Relaxed structures from a DFT study of an O vacancy near the interface of Al2O3 on 4H-SiC(0001)

They can include metastable forms and reference structures, such as a clean host or a free molecule. Learned potentials proposed many of the starting structures, and made any amorphous part.

A periodic cell (Al50C75H4O80Si75, charge +2), relaxed in r2SCAN:
284
Lattice="11.0974 0 0 -0.4268 11.0892 0 0.2194 0.2714 24.2736" pbc="T T T"
C 8.179 0.831 0.117
C 10.341 3.136 0.183
C 7.326 3.793 0.187
C 4.295 4.49 0.159
C 6.49 6.727 0.166
C 3.46 7.622 0.224
C 0.435 8.314 0.237
C 5.602 9.691 0.227
C 2.57 10.532 0.234
C 0.045 0.11 0.348
C 5.188 1.567 0.307
C 1.293 5.329 0.338
C 2.218 2.398 0.358
C 9.468 6.042 0.392
C 8.614 8.957 0.369
Si 4.749 6.253 0.722
Si 6.488 0.312 0.831
Si 0.465 1.9 0.848
Si 8.614 2.57 0.774
Si 5.62 3.321 0.838
Si 1.729 7.096 0.815
Si 3.495 1.132 0.948
Si 7.732 5.507 0.867
Si 6.853 8.452 0.853
Si 3.922 9.286 0.894
Si 8.967 10.738 0.919
Si 2.64 4.124 0.971
Si 10.715 4.804 1.028
Si 9.887 7.738 1.026
Si 0.908 9.98 0.967
C 6.473 0.349 2.737
C 0.489 1.839 2.746
C 8.606 2.568 2.706
C 5.609 3.318 2.736
C 4.735 6.282 2.672
C 1.766 7.033 2.733
C 6.892 8.476 2.748
C 3.473 1.101 2.798
C 2.615 4.078 2.816
C 7.734 5.523 2.759
C 3.887 9.27 2.776
C 0.923 9.977 2.813
C 9.013 10.711 2.787
C 10.723 4.792 2.855
C 9.888 7.751 2.857
Si 1.763 0.616 3.424
Si 9.868 1.352 3.398
Si 6.897 2.079 3.366
Si 3.914 2.839 3.413
Si 0.911 3.556 3.438
Si 8.998 4.284 3.414
Si 6.019 5.048 3.37
Si 3.051 5.81 3.392
Si 8.155 7.244 3.42
Si 5.173 7.997 3.367
Si 2.203 8.741 3.424
Si 10.298 9.487 3.441
Si 7.304 10.205 3.404
Si 4.345 10.964 3.418
Si 0.077 6.523 3.45
C 1.764 0.601 5.303
C 9.873 1.344 5.291
C 6.887 2.074 5.271
C 3.904 2.82 5.297
C 0.914 3.548 5.313
C 9.009 4.288 5.301
C 6.022 5.042 5.272
C 3.047 5.786 5.288
C 0.069 6.513 5.325
C 8.162 7.249 5.305
C 5.173 7.99 5.273
C 2.194 8.727 5.309
C 10.302 9.479 5.315
C 7.309 10.202 5.293
C 4.329 10.952 5.301
Si 6.461 0.348 5.92
Si 3.475 1.093 5.925
Si 0.483 1.826 5.932
Si 8.583 2.565 5.924
Si 5.615 3.313 5.91
Si 2.623 4.054 5.923
Si 10.724 4.781 5.933
Si 7.73 5.524 5.922
Si 4.751 6.271 5.921
Si 1.773 7.004 5.947
Si 9.873 7.746 5.933
Si 6.877 8.48 5.927
Si 3.904 9.222 5.93
Si 0.915 9.96 5.936
Si 9.014 10.706 5.926
C 6.452 0.336 7.806
C 3.472 1.084 7.805
C 0.486 1.814 7.811
C 8.578 2.556 7.813
C 5.616 3.308 7.8
C 2.622 4.043 7.81
C 10.724 4.772 7.815
C 7.739 5.522 7.804
C 4.753 6.263 7.813
C 1.769 6.99 7.831
C 9.873 7.742 7.808
C 6.874 8.475 7.817
C 3.899 9.216 7.824
C 0.917 9.945 7.816
C 9.014 10.697 7.808
Si 8.148 0.824 8.44
Si 5.183 1.578 8.424
Si 2.197 2.314 8.434
Si 10.291 3.038 8.429
Si 4.333 4.534 8.435
Si 9.446 6.019 8.443
Si 8.583 8.966 8.442
Si 10.731 11.171 8.434
Si 7.317 3.812 8.452
Si 1.334 5.261 8.453
Si 6.463 6.744 8.457
Si 3.475 7.492 8.463
Si 0.483 8.217 8.454
Si 5.602 9.704 8.473
Si 2.619 10.45 8.452
C 8.128 0.805 10.341
C 5.179 1.579 10.301
C 2.2 2.311 10.339
C 10.279 3.013 10.308
C 4.334 4.519 10.335
C 9.46 6.024 10.318
C 6.468 6.733 10.344
C 8.579 8.963 10.323
C 10.735 11.15 10.319
C 7.327 3.818 10.373
C 1.329 5.236 10.362
C 3.466 7.485 10.369
C 0.49 8.199 10.353
C 5.59 9.694 10.398
C 2.616 10.454 10.357
Si 3.481 1.094 10.939
Si 0.483 1.795 10.899
Si 8.569 2.525 10.885
Si 5.624 3.293 10.92
Si 2.627 4.029 10.927
Si 10.691 4.747 10.945
Si 9.011 10.678 10.903
Si 6.413 0.336 10.991
Si 7.784 5.562 11.027
Si 4.768 6.249 10.953
Si 1.759 6.949 10.958
Si 9.865 7.743 10.953
Si 6.878 8.449 11.006
Si 3.88 9.21 10.988
Si 0.915 9.921 10.957
H 0.522 1.747 12.377
H 4.734 6.21 12.448
O 10.564 4.641 12.529
O 9.11 10.731 12.55
O 3.594 1.18 12.623
O 8.457 2.434 12.555
O 5.612 3.177 12.599
O 2.773 4.015 12.608
O 1.855 6.892 12.626
O 9.754 7.894 12.614
O 6.909 8.302 12.607
O 0.914 9.742 12.611
O 6.209 0.444 12.651
O 7.98 5.706 12.666
O 3.74 9.335 12.66
Al 4.026 2.885 13.514
Al 8.101 7.396 13.534
Al 9.327 4.023 13.621
Al 2.091 8.496 13.633
Al 4.236 10.958 13.553
Al 6.896 2.238 13.672
Al 10.135 9.429 13.654
Al 9.57 0.999 13.79
Al 2.558 5.395 13.9
O 10.321 2.573 14.157
O 10.422 11.054 14.52
O 7.962 0.968 14.624
O 5.029 1.783 14.603
O 7.69 3.681 14.553
O 8.68 8.87 14.601
O 3.932 4.326 14.687
O 2.864 7.052 14.743
O 0.523 8.799 14.724
O 2.742 10.109 14.732
O 1.265 4.484 14.915
Al 1.054 10.905 14.913
O 1.975 1.528 14.995
Al 0.714 2.724 15.048
O 9.706 5.175 15.01
O 7.599 6.781 15.243
O 5.106 10.516 15.316
Al 7.892 5.06 15.646
Al 0.102 5.424 15.876
Al 6.719 11.177 15.857
Al 8.116 8.334 16.178
Al 3.776 9.547 16.189
Al 4.736 1.171 16.255
Al 4.416 4.251 16.36
Al 2.815 7.064 16.5
Al 0.385 8.567 16.477
O 10.967 2.301 16.646
O 0.891 6.841 16.557
O 6.177 4.324 16.732
O 0.602 10.492 16.728
O 4.51 7.934 16.805
O 6.383 1.356 16.924
O 2.273 8.748 17.043
O 7.396 9.984 16.971
O 3.997 2.618 17.067
O 9.714 8.514 17.055
O 3.229 5.4 17.172
O 8.781 4.913 17.264
O 3.524 10.944 17.348
Al 0.342 0.873 17.499
O 0.296 4.611 17.509
Al 6.827 2.931 17.68
Al 10.004 3.481 17.703
O 7.288 7.432 17.725
O 8.502 2.539 18.066
Al 1.882 4.899 18.239
Al 5.596 7.713 18.168
Al 1.847 10.155 18.218
Al 8.522 6.294 18.287
O 1.824 0.899 18.498
Al 3.256 1.946 18.518
O 9.708 11.248 18.509
Al 9.798 9.439 18.587
O 0.426 8.973 18.818
Al 7.066 10.237 18.751
O 5.51 9.388 18.918
O 2.344 3.386 19.107
O 9.902 6.866 19.2
O 10.573 2.647 19.286
O 6.125 3.436 19.345
Al 9.112 1.461 19.398
O 4.597 1.203 19.506
O 1.661 6.116 19.467
O 5.191 6.455 19.47
O 7.366 0.741 19.564
Al 0.444 7.38 19.617
O 8.347 9.333 19.611
Al 4.298 10.518 19.604
O 7.973 5.506 19.745
O 2.652 9.979 19.851
Al 6.318 5.096 19.957
Al 0.978 2.883 20.13
Al 5.899 2.052 20.473
Al 9.373 6.177 20.855
Al 4.231 6.897 20.999
O 1.448 1.442 21.127
O 2.65 7.716 21.145
O 9.554 1.107 21.202
O 0.772 4.21 21.214
O 10.436 9.728 21.209
O 0.02 6.876 21.31
Al 1.673 5.914 21.408
Al 8.54 9.163 21.43
O 4.577 10.255 21.36
Al 11.13 0.404 21.503
O 3.495 5.353 21.533
O 4.458 2.538 21.621
O 8.281 7.373 21.605
O 5.619 7.78 21.739
Al 3.002 9.406 21.731
O 7.206 2.318 21.777
O 6.431 5.098 21.783
O 9.278 4.694 21.964
O 7.208 10.265 21.955
Al 3.002 1.494 22.101
Al 8.17 0.865 22.391
Al 7.676 3.942 22.502
Al 6.844 6.777 22.493
Al 4.02 4.054 22.627
Al 5.616 9.482 22.573
Al 10.904 4.285 22.708
Al 10.886 9.222 22.899
O 2.607 10.953 22.91
O 2.623 2.87 23.155
O 1.197 5.451 23.176
O 3.796 8.584 23.175
O 9.156 9.094 23.201
O -0.147 11.094 23.181
H 5.41 1.806 23.487
H 9.751 6.404 23.579

A periodic cell (Al50C75H4O80Si75, charge +2), relaxed in HSE06:
284
Lattice="11.0974 0 0 -0.4268 11.0892 0 0.2194 0.2714 24.2736" pbc="T T T"
C 8.173 0.841 0.11
C 10.337 3.151 0.224
C 7.32 3.795 0.201
C 4.289 4.492 0.174
C 6.489 6.726 0.178
C 3.464 7.628 0.216
C 0.434 8.286 0.171
C 5.603 9.695 0.223
C 2.561 10.531 0.189
C 0.037 0.179 0.341
C 5.179 1.572 0.312
C 1.292 5.33 0.342
C 8.643 8.957 0.321
C 2.203 2.401 0.374
C 9.463 6.045 0.404
Si 4.745 6.26 0.733
Si 6.489 0.32 0.826
Si 8.614 2.571 0.788
Si 1.734 7.1 0.818
Si 6.873 8.461 0.834
Si 3.482 1.128 0.945
Si 0.456 1.915 0.929
Si 5.612 3.322 0.853
Si 7.728 5.508 0.884
Si 3.917 9.296 0.889
Si 0.869 9.986 0.875
Si 8.985 10.741 0.882
Si 2.632 4.123 0.987
Si 10.714 4.81 1.05
Si 9.897 7.755 1.019
C 6.474 0.358 2.733
C 8.605 2.575 2.714
C 5.606 3.325 2.744
C 4.737 6.29 2.674
C 1.767 7.042 2.73
C 6.902 8.486 2.733
C 3.469 1.107 2.795
C 0.491 1.872 2.8
C 2.615 4.09 2.829
C 7.734 5.529 2.768
C 9.892 7.759 2.849
C 3.888 9.28 2.767
C 0.914 9.983 2.758
C 9.018 10.721 2.766
C 10.724 4.806 2.873
Si 1.758 0.616 3.413
Si 9.868 1.359 3.403
Si 6.897 2.085 3.368
Si 3.91 2.844 3.415
Si 9 4.291 3.422
Si 6.017 5.056 3.374
Si 3.053 5.823 3.395
Si 8.159 7.255 3.413
Si 5.177 8.01 3.355
Si 2.195 8.758 3.402
Si 10.302 9.501 3.42
Si 7.312 10.216 3.39
Si 4.345 10.973 3.411
Si 0.914 3.576 3.465
Si 0.08 6.537 3.452
C 1.765 0.604 5.296
C 9.871 1.352 5.294
C 6.887 2.082 5.271
C 3.902 2.828 5.298
C 0.917 3.564 5.331
C 9.011 4.297 5.306
C 6.022 5.051 5.273
C 3.049 5.798 5.289
C 0.071 6.525 5.324
C 8.164 7.259 5.298
C 5.176 8.001 5.263
C 2.193 8.739 5.294
C 10.304 9.49 5.301
C 7.312 10.212 5.282
C 4.33 10.961 5.294
Si 6.463 0.356 5.912
Si 3.474 1.099 5.917
Si 0.485 1.833 5.926
Si 8.583 2.573 5.923
Si 5.615 3.321 5.907
Si 2.627 4.067 5.926
Si 10.726 4.795 5.936
Si 7.731 5.534 5.918
Si 4.753 6.283 5.917
Si 1.774 7.018 5.941
Si 9.875 7.759 5.923
Si 6.879 8.491 5.917
Si 3.904 9.232 5.917
Si 0.916 9.968 5.926
Si 9.016 10.713 5.918
C 6.454 0.344 7.799
C 3.473 1.092 7.799
C 0.489 1.822 7.805
C 8.579 2.564 7.81
C 5.617 3.317 7.797
C 2.627 4.055 7.811
C 10.725 4.784 7.815
C 7.741 5.532 7.799
C 4.754 6.274 7.808
C 1.772 7 7.826
C 9.874 7.752 7.8
C 6.875 8.486 7.807
C 3.9 9.226 7.814
C 0.919 9.952 7.808
C 9.016 10.704 7.801
Si 8.149 0.832 8.431
Si 5.184 1.587 8.415
Si 2.2 2.325 8.426
Si 10.294 3.047 8.418
Si 7.318 3.821 8.446
Si 4.338 4.544 8.431
Si 9.446 6.029 8.435
Si 6.465 6.756 8.447
Si 0.484 8.226 8.445
Si 8.585 8.975 8.431
Si 2.619 10.458 8.443
Si 10.734 11.178 8.424
Si 1.337 5.272 8.45
Si 3.477 7.504 8.455
Si 5.603 9.713 8.464
C 8.13 0.812 10.333
C 5.181 1.588 10.292
C 2.203 2.322 10.329
C 10.282 3.02 10.294
C 4.34 4.529 10.331
C 9.462 6.031 10.309
C 6.471 6.744 10.331
C 0.492 8.207 10.344
C 8.58 8.971 10.31
C 2.615 10.463 10.348
C 10.738 11.157 10.309
C 7.329 3.828 10.367
C 1.332 5.245 10.361
C 3.469 7.498 10.36
C 5.593 9.704 10.39
Si 3.481 1.103 10.925
Si 0.485 1.803 10.882
Si 8.574 2.533 10.868
Si 5.628 3.299 10.914
Si 2.633 4.038 10.92
Si 10.689 4.752 10.933
Si 4.772 6.262 10.94
Si 9.865 7.75 10.937
Si 0.916 9.927 10.949
Si 9.015 10.684 10.889
Si 6.415 0.346 10.979
Si 7.785 5.574 11.016
Si 1.764 6.96 10.951
Si 6.882 8.456 10.995
Si 3.882 9.225 10.98
H 0.523 1.756 12.358
H 4.744 6.225 12.433
O 8.466 2.438 12.539
O 10.548 4.629 12.514
O 9.119 10.725 12.536
O 6.215 0.468 12.641
O 3.589 1.194 12.605
O 5.623 3.17 12.599
O 2.794 4.022 12.603
O 7.969 5.723 12.65
O 1.867 6.908 12.616
O 9.754 7.895 12.596
O 6.919 8.311 12.594
O 0.912 9.741 12.605
O 3.74 9.358 12.65
Al 4.042 2.879 13.502
Al 8.101 7.39 13.516
Al 6.925 2.224 13.638
Al 9.342 3.983 13.614
Al 2.108 8.496 13.616
Al 10.138 9.411 13.636
Al 4.237 10.991 13.557
Al 9.575 0.967 13.788
Al 2.569 5.371 13.908
O 10.332 2.535 14.141
O 7.701 3.669 14.543
O 10.41 11.018 14.524
O 7.961 0.954 14.612
O 4.974 1.724 14.596
O 8.698 8.843 14.6
O 3.933 4.297 14.703
O 2.874 7.022 14.737
O 0.535 8.791 14.717
O 2.744 10.085 14.734
O 1.272 4.447 14.913
Al 1.04 10.849 14.913
O 1.933 1.469 15.048
O 9.726 5.128 15.007
Al 0.707 2.693 15.055
O 7.62 6.761 15.237
O 5.114 10.491 15.316
Al 7.931 5.046 15.636
Al 0.115 5.384 15.879
Al 6.716 11.166 15.852
Al 8.122 8.31 16.169
Al 3.784 9.524 16.18
Al 4.724 1.146 16.267
Al 4.407 4.228 16.381
O 0.902 6.809 16.54
Al 2.82 7.043 16.491
Al 0.398 8.529 16.467
O 10.947 2.309 16.648
O 0.576 10.439 16.736
O 6.163 4.294 16.755
O 4.507 7.913 16.806
O 6.379 1.343 16.913
O 2.268 8.721 17.041
O 7.422 9.972 16.956
O 3.992 2.596 17.085
O 9.718 8.424 17.086
O 3.216 5.389 17.202
O 8.807 4.941 17.265
O 3.543 10.902 17.354
Al 0.358 0.867 17.455
O 0.298 4.603 17.521
Al 6.806 2.905 17.701
Al 9.996 3.481 17.72
O 7.295 7.434 17.725
O 8.487 2.557 18.082
Al 5.599 7.707 18.166
Al 1.859 10.145 18.209
Al 1.861 4.91 18.276
Al 8.565 6.329 18.279
O 1.839 0.885 18.442
Al 3.24 1.953 18.544
Al 9.815 9.476 18.54
O 9.709 11.26 18.452
Al 7.093 10.212 18.743
O 0.415 8.967 18.837
O 5.532 9.377 18.907
O 2.32 3.389 19.127
O 10.548 2.661 19.302
O 9.946 6.765 19.316
Al 9.116 1.438 19.39
O 6.097 3.432 19.37
O 7.391 0.708 19.534
O 4.595 1.201 19.51
O 1.598 6.103 19.543
O 5.174 6.459 19.479
O 8.401 9.329 19.611
Al 4.311 10.512 19.584
O 7.922 5.534 19.709
Al 0.447 7.423 19.69
O 2.669 9.963 19.835
Al 6.284 5.095 19.956
Al 0.949 2.879 20.15
Al 5.841 2.072 20.514
Al 9.231 6.112 20.847
Al 4.248 6.909 21.025
O 1.461 1.415 21.053
O 2.666 7.717 21.141
O 9.561 1.023 21.17
O 0.75 4.23 21.232
O 10.504 9.692 21.282
O 4.599 10.233 21.341
Al 1.72 5.895 21.445
Al 8.578 9.205 21.444
O 0.077 7.1 21.473
Al 11.151 0.354 21.598
O 4.408 2.527 21.65
O 3.511 5.355 21.56
O 8.296 7.385 21.634
O 5.641 7.779 21.743
Al 3.026 9.415 21.735
O 7.195 2.31 21.771
O 6.452 5.106 21.78
O 9.272 4.686 21.97
O 7.23 10.254 21.975
Al 2.911 1.488 22.135
Al 8.191 0.865 22.381
Al 7.655 3.926 22.523
Al 6.845 6.779 22.518
Al 5.631 9.483 22.572
Al 3.994 4.034 22.661
Al 10.907 4.254 22.744
Al 10.918 8.525 22.653
O 2.642 10.94 22.906
O 0.373 0.6 23.217
O 2.577 2.88 23.184
O 1.19 5.458 23.191
O 3.802 8.552 23.169
O 9.261 9.091 23.191
H 5.401 1.816 23.493
H 9.714 6.342 23.585

A periodic cell (Al50C75H4O80Si75, charge +2), relaxed in HSE06:
284
Lattice="11.0974 0 0 -0.4268 11.0892 0 0.2194 0.2714 24.2736" pbc="T T T"
C 8.175 0.838 0.123
C 10.337 3.145 0.192
C 7.322 3.799 0.196
C 4.291 4.495 0.169
C 6.487 6.732 0.176
C 3.456 7.631 0.223
C 0.43 8.323 0.249
C 5.598 9.696 0.233
C 2.566 10.539 0.216
C 5.184 1.574 0.316
C 1.289 5.335 0.33
C 0.041 0.119 0.351
C 2.216 2.403 0.359
C 9.465 6.048 0.401
C 8.61 8.965 0.37
Si 4.744 6.261 0.731
Si 6.485 0.318 0.838
Si 8.612 2.576 0.783
Si 5.616 3.327 0.849
Si 1.727 7.101 0.82
Si 0.463 1.907 0.858
Si 7.73 5.512 0.878
Si 6.851 8.458 0.863
Si 3.915 9.295 0.9
Si 8.964 10.744 0.928
Si 3.49 1.135 0.957
Si 2.633 4.129 0.977
Si 10.714 4.81 1.034
Si 9.882 7.745 1.036
Si 0.907 9.991 0.974
C 6.471 0.355 2.742
C 8.604 2.574 2.711
C 5.606 3.325 2.743
C 4.732 6.288 2.676
C 1.763 7.039 2.735
C 3.47 1.107 2.805
C 0.486 1.846 2.753
C 2.612 4.084 2.821
C 7.732 5.529 2.766
C 6.89 8.482 2.754
C 3.884 9.277 2.779
C 0.921 9.984 2.819
C 9.01 10.718 2.793
C 10.721 4.799 2.862
C 9.885 7.758 2.865
Si 1.761 0.622 3.429
Si 9.866 1.359 3.402
Si 6.895 2.085 3.369
Si 3.911 2.845 3.416
Si 0.909 3.562 3.442
Si 8.997 4.29 3.418
Si 6.015 5.055 3.374
Si 3.048 5.817 3.395
Si 8.152 7.25 3.425
Si 5.169 8.004 3.369
Si 2.2 8.747 3.426
Si 10.296 9.494 3.444
Si 7.302 10.211 3.408
Si 4.343 10.97 3.422
Si 0.076 6.53 3.454
C 1.762 0.608 5.306
C 9.871 1.351 5.293
C 6.885 2.08 5.272
C 3.902 2.826 5.299
C 0.912 3.555 5.315
C 9.008 4.294 5.303
C 6.02 5.049 5.273
C 3.045 5.793 5.289
C 0.068 6.52 5.326
C 8.16 7.256 5.307
C 5.171 7.996 5.273
C 2.192 8.733 5.31
C 10.3 9.486 5.316
C 7.307 10.209 5.294
C 4.327 10.958 5.303
Si 6.46 0.355 5.92
Si 3.473 1.099 5.924
Si 0.481 1.832 5.932
Si 8.581 2.572 5.923
Si 5.613 3.32 5.909
Si 2.622 4.061 5.922
Si 10.723 4.788 5.932
Si 7.728 5.53 5.921
Si 4.749 6.278 5.921
Si 1.772 7.01 5.947
Si 9.872 7.753 5.931
Si 6.874 8.487 5.926
Si 3.902 9.229 5.929
Si 0.914 9.966 5.934
Si 9.012 10.713 5.925
C 6.451 0.342 7.803
C 3.471 1.09 7.803
C 0.486 1.82 7.808
C 8.576 2.562 7.81
C 5.615 3.314 7.798
C 2.621 4.05 7.808
C 10.723 4.779 7.812
C 7.738 5.529 7.801
C 4.751 6.27 7.81
C 1.769 6.996 7.83
C 9.872 7.748 7.805
C 6.872 8.483 7.813
C 3.898 9.223 7.822
C 0.917 9.95 7.813
C 9.013 10.703 7.805
Si 8.147 0.83 8.435
Si 5.182 1.585 8.418
Si 2.196 2.322 8.429
Si 10.29 3.045 8.421
Si 7.316 3.819 8.448
Si 4.333 4.541 8.431
Si 9.444 6.025 8.437
Si 6.462 6.752 8.45
Si 0.482 8.223 8.449
Si 8.582 8.973 8.435
Si 2.617 10.457 8.448
Si 10.731 11.177 8.428
Si 1.333 5.268 8.451
Si 3.474 7.5 8.459
Si 5.6 9.711 8.47
C 8.127 0.81 10.335
C 5.179 1.585 10.293
C 2.2 2.32 10.33
C 10.278 3.018 10.295
C 4.336 4.526 10.328
C 9.459 6.03 10.31
C 6.468 6.741 10.332
C 0.489 8.204 10.345
C 8.578 8.969 10.314
C 10.736 11.155 10.311
C 7.327 3.826 10.368
C 1.328 5.242 10.36
C 3.466 7.495 10.363
C 5.59 9.702 10.392
C 2.614 10.461 10.351
Si 3.48 1.102 10.927
Si 0.482 1.801 10.884
Si 8.57 2.531 10.873
Si 5.625 3.298 10.912
Si 2.629 4.036 10.92
Si 10.686 4.75 10.934
Si 4.768 6.258 10.941
Si 9.863 7.749 10.941
Si 0.914 9.924 10.95
Si 9.013 10.684 10.893
Si 6.412 0.343 10.981
Si 7.783 5.573 11.018
Si 1.761 6.957 10.953
Si 6.879 8.454 10.995
Si 3.879 9.222 10.982
H 0.517 1.756 12.361
H 4.74 6.219 12.433
O 8.465 2.434 12.541
O 10.546 4.629 12.515
O 9.118 10.73 12.537
O 6.21 0.46 12.641
O 3.591 1.192 12.607
O 5.619 3.172 12.592
O 2.786 4.021 12.6
O 1.863 6.905 12.617
O 9.754 7.898 12.599
O 6.911 8.31 12.594
O 0.911 9.737 12.601
O 7.968 5.727 12.65
O 3.738 9.354 12.652
Al 4.036 2.881 13.499
Al 8.1 7.398 13.518
Al 6.912 2.226 13.645
Al 9.34 3.988 13.617
Al 2.1 8.5 13.621
Al 10.14 9.42 13.64
Al 4.231 10.985 13.553
Al 9.574 0.976 13.788
Al 2.568 5.378 13.904
O 10.329 2.544 14.149
O 7.699 3.673 14.537
O 10.418 11.031 14.518
O 7.961 0.958 14.612
O 5.002 1.747 14.588
O 8.686 8.859 14.591
O 3.936 4.305 14.686
O 2.868 7.033 14.736
O 0.535 8.804 14.719
O 2.746 10.099 14.732
O 1.272 4.457 14.91
Al 1.046 10.876 14.92
O 1.957 1.495 15.011
O 9.723 5.136 15.009
Al 0.712 2.698 15.053
O 7.627 6.769 15.235
O 5.104 10.514 15.327
Al 7.923 5.05 15.629
Al 0.115 5.398 15.874
Al 6.719 11.173 15.853
Al 8.128 8.325 16.168
Al 3.771 9.54 16.191
Al 4.74 1.151 16.252
Al 4.417 4.228 16.36
O 0.893 6.826 16.541
Al 2.815 7.051 16.492
Al 0.392 8.554 16.469
O 10.962 2.288 16.649
O 6.172 4.301 16.734
O 0.596 10.474 16.739
O 4.501 7.928 16.812
O 6.389 1.354 16.916
O 2.267 8.734 17.039
O 7.405 9.979 16.962
O 3.998 2.596 17.066
O 9.722 8.5 17.05
O 3.229 5.384 17.166
O 8.786 4.91 17.261
O 3.524 10.932 17.356
Al 0.345 0.863 17.503
O 0.303 4.596 17.507
Al 6.828 2.923 17.686
Al 10.008 3.471 17.706
O 7.287 7.428 17.715
O 8.504 2.541 18.078
Al 1.889 4.881 18.239
Al 5.598 7.713 18.168
Al 1.845 10.137 18.225
Al 8.518 6.29 18.281
O 1.825 0.879 18.503
Al 3.258 1.922 18.515
O 9.71 11.237 18.507
Al 9.805 9.428 18.578
Al 7.08 10.229 18.745
O 0.426 8.957 18.833
O 5.521 9.387 18.915
O 2.345 3.365 19.103
O 9.895 6.86 19.197
O 10.582 2.63 19.285
Al 9.115 1.449 19.397
O 6.127 3.437 19.355
O 4.602 1.195 19.514
O 1.662 6.098 19.465
O 5.196 6.455 19.478
O 7.382 0.729 19.555
Al 0.439 7.356 19.613
O 8.359 9.328 19.612
Al 4.304 10.508 19.607
O 7.971 5.511 19.744
O 2.661 9.962 19.852
Al 6.322 5.097 19.964
Al 0.982 2.87 20.135
Al 5.887 2.062 20.484
Al 9.368 6.177 20.855
Al 4.237 6.884 21.011
O 1.451 1.432 21.141
O 2.658 7.699 21.149
O 9.553 1.107 21.207
O 0.778 4.19 21.229
O 10.436 9.733 21.237
O 0.02 6.844 21.298
Al 1.673 5.9 21.406
Al 8.546 9.167 21.436
O 4.575 10.239 21.364
Al 11.124 0.408 21.518
O 3.495 5.341 21.54
O 4.448 2.531 21.633
O 8.287 7.378 21.616
Al 3.012 9.384 21.734
O 7.199 2.317 21.781
O 6.438 5.101 21.787
O 5.619 7.772 21.753
O 9.274 4.695 21.967
O 7.209 10.264 21.958
Al 3 1.486 22.12
Al 8.166 0.865 22.394
Al 7.675 3.943 22.51
Al 6.85 6.777 22.503
Al 4.015 4.048 22.641
Al 5.618 9.477 22.58
Al 10.899 4.295 22.714
Al 10.874 9.251 22.93
O 2.617 10.949 22.936
O 2.628 2.859 23.177
O 1.196 5.454 23.185
O 3.79 8.572 23.186
O 9.147 9.108 23.22
O -0.147 11.113 23.199
H 5.407 1.817 23.497
H 9.745 6.407 23.587
